Relaxed crystal structures

La4Rh2Au (I-42d), relaxed in r2SCAN+rVV10:
{"group": "I-42d", "cell": {"a": 9.22, "c": 8.781}, "sites": [["La", "16e", 0.0603, 0.1869, 0.3285], ["Rh", "8d", 0.3656, 0.25, 0.125], ["Au", "4a", 0, 0, 0]]}

La4RhTe3 (Pm-3m), relaxed in r2SCAN+rVV10:
{"group": "Pm-3m", "cell": {"a": 6.356}, "sites": [["Rh", "1a", 0, 0, 0], ["Te", "3c", 0, 0.5, 0.5], ["La", "1b", 0.5, 0.5, 0.5], ["La", "3d", 0.5, 0, 0]]}

La3RhTe3 (I4132), relaxed in r2SCAN+rVV10:
{"group": "I4_132", "cell": {"a": 12.489}, "sites": [["Rh", "8a", 0.125, 0.125, 0.125], ["La", "24g", 0.125, 0.1178, 0.3678], ["Te", "24h", 0.125, 0.3796, 0.8704]]}

La4RhTe3 (I4132), relaxed in r2SCAN+rVV10:
{"group": "I4_132", "cell": {"a": 12.744}, "sites": [["Rh", "8a", 0.125, 0.125, 0.125], ["La", "24g", 0.125, 0.1062, 0.3562], ["La", "8b", 0.875, 0.875, 0.875], ["Te", "24h", 0.125, 0.3764, 0.8736]]}

La5RhTe4 (C2/m), relaxed in r2SCAN+rVV10:
{"group": "C2/m", "cell": {"a": 32.033, "b": 4.44, "c": 9.285, "beta": 98.69}, "sites": [["Te", "2a", 0, 0, 0], ["Te", "2c", 0, 0, 0.5], ["La", "4i", 0.5115, 0, 0.7563], ["Rh", "4i", 0.6013, 0, 0.8028], ["Te", "4i", 0.5954, 0, 0.2974], ["La", "4i", 0.1015, 0, 0.0277], ["La", "4i", 0.1005, 0, 0.5732], ["La", "4i", 0.6864, 0, 0.8457], ["La", "4i", 0.6976, 0, 0.353], ["Te", "4i", 0.2051, 0, 0.1068], ["Te", "4i", 0.2012, 0, 0.6029]]}

La5AuTe4 (C2/m), relaxed in r2SCAN+rVV10:
{"group": "C2/m", "cell": {"a": 32.51, "b": 4.447, "c": 9.261, "beta": 98.24}, "sites": [["Te", "2a", 0, 0, 0], ["Te", "2c", 0, 0, 0.5], ["La", "4i", 0.5033, 0, 0.7519], ["Au", "4i", 0.6001, 0, 0.8003], ["Te", "4i", 0.598, 0, 0.2986], ["La", "4i", 0.1006, 0, 0.0318], ["La", "4i", 0.1003, 0, 0.5688], ["La", "4i", 0.6971, 0, 0.8484], ["La", "4i", 0.6991, 0, 0.3492], ["Te", "4i", 0.2019, 0, 0.1018], ["Te", "4i", 0.2006, 0, 0.5989]]}

La9Rh2Te7 (Immm), relaxed in r2SCAN+rVV10:
{"group": "Immm", "cell": {"a": 13.684, "b": 4.5, "c": 19.013}, "sites": [["Te", "2a", 0, 0, 0], ["Rh", "4e", 0.3403, 0, 0], ["La", "4f", 0.1841, 0.5, 0], ["La", "2c", 0.5, 0.5, 0], ["La", "4i", 0, 0, 0.1643], ["La", "8m", 0.3329, 0, 0.143], ["Te", "8m", 0.3328, 0, 0.326], ["Te", "4i", 0, 0, 0.3318]]}

La3RhTe2 (I4/mmm), relaxed in r2SCAN+rVV10:
{"group": "I4/mmm", "cell": {"a": 4.524, "c": 18.67}, "sites": [["Rh", "2a", 0, 0, 0], ["La", "2b", 0, 0, 0.5], ["La", "4e", 0, 0, 0.1421], ["Te", "4e", 0, 0, 0.3253]]}

La5RhTe4 (P4/nmm), relaxed in r2SCAN+rVV10:
{"group": "P4/nmm", "origin": 2, "cell": {"a": 4.542, "c": 31.613}, "sites": [["La", "2c", 0.25, 0.25, 0.0652], ["Rh", "2c", 0.25, 0.25, 0.1437], ["La", "2c", 0.25, 0.25, 0.2346], ["Te", "2c", 0.25, 0.25, 0.3415], ["La", "2c", 0.25, 0.25, 0.4449], ["Te", "2c", 0.25, 0.25, 0.5479], ["La", "2c", 0.25, 0.25, 0.6497], ["Te", "2c", 0.25, 0.25, 0.7521], ["La", "2c", 0.25, 0.25, 0.8539], ["Te", "2c", 0.25, 0.25, 0.9563]]}

La5RhTe4 (Pccm), no spin, relaxed in r2SCAN+rVV10:
{"group": "Pccm", "cell": {"a": 6.423, "b": 31.609, "c": 6.423}, "sites": [["La", "4q", 0.2609, 0.0652, 0], ["Rh", "4q", 0.2755, 0.1443, 0], ["La", "4q", 0.2621, 0.2337, 0], ["Te", "4q", 0.2529, 0.3415, 0], ["La", "4q", 0.2478, 0.4453, 0], ["Te", "4q", 0.2521, 0.548, 0], ["La", "4q", 0.2465, 0.6496, 0], ["Te", "4q", 0.2398, 0.752, 0], ["La", "4q", 0.2246, 0.8539, 0], ["Te", "4q", 0.2419, 0.9563, 0]]}

La5RhSb4 (P4/nmm), relaxed in r2SCAN+rVV10:
{"group": "P4/nmm", "origin": 2, "cell": {"a": 4.557, "c": 31.879}, "sites": [["La", "2c", 0.25, 0.25, 0.0573], ["Rh", "2c", 0.25, 0.25, 0.1465], ["La", "2c", 0.25, 0.25, 0.2384], ["Sb", "2c", 0.25, 0.25, 0.3445], ["La", "2c", 0.25, 0.25, 0.4481], ["Sb", "2c", 0.25, 0.25, 0.5508], ["La", "2c", 0.25, 0.25, 0.6533], ["Sb", "2c", 0.25, 0.25, 0.7542], ["La", "2c", 0.25, 0.25, 0.8542], ["Sb", "2c", 0.25, 0.25, 0.954]]}

La5RhTe4 (P-42m), relaxed in r2SCAN+rVV10:
{"group": "P-42m", "cell": {"a": 6.42, "c": 31.608}, "sites": [["La", "4n", 0.257, 0.257, 0.0649], ["Rh", "4n", 0.2667, 0.2667, 0.1441], ["La", "4n", 0.2572, 0.2572, 0.2339], ["Te", "4n", 0.2513, 0.2513, 0.3413], ["La", "4n", 0.2489, 0.2489, 0.4448], ["Te", "4n", 0.2511, 0.2511, 0.5478], ["La", "4n", 0.2485, 0.2485, 0.6496], ["Te", "4n", 0.2441, 0.2441, 0.7521], ["La", "4n", 0.2345, 0.2345, 0.8539], ["Te", "4n", 0.2448, 0.2448, 0.9562]]}

La5RhTe4 (P4/nmm), relaxed in PBEsol:
{"group": "P4/nmm", "origin": 2, "cell": {"a": 4.487, "c": 31.285}, "sites": [["La", "2c", 0.25, 0.25, 0.0647], ["Rh", "2c", 0.25, 0.25, 0.1442], ["La", "2c", 0.25, 0.25, 0.2365], ["Te", "2c", 0.25, 0.25, 0.3421], ["La", "2c", 0.25, 0.25, 0.4455], ["Te", "2c", 0.25, 0.25, 0.5481], ["La", "2c", 0.25, 0.25, 0.6498], ["Te", "2c", 0.25, 0.25, 0.7519], ["La", "2c", 0.25, 0.25, 0.8537], ["Te", "2c", 0.25, 0.25, 0.9566]]}

La5RhTe4 (R-3m), relaxed in r2SCAN+rVV10:
{"group": "R-3m", "cell": {"a": 4.394, "c": 57.904}, "sites": [["Rh", "3a", 0, 0, 0], ["La", "6c", 0, 0, 0.0988], ["Te", "6c", 0, 0, 0.2008], ["La", "6c", 0, 0, 0.3072], ["Te", "6c", 0, 0, 0.3979], ["La", "3b", 0, 0, 0.5]]}

La5RhTe4 (P63/mmc), relaxed in r2SCAN+rVV10:
{"group": "P6_3/mmc", "cell": {"a": 4.367, "c": 39.07}, "sites": [["La", "2a", 0, 0, 0], ["Te", "4f", "1/3", "2/3", 0.0507], ["La", "4f", "1/3", "2/3", 0.6012], ["Te", "4e", 0, 0, 0.153], ["La", "4f", "1/3", "2/3", 0.2071], ["Rh", "2d", "1/3", "2/3", 0.75]]}
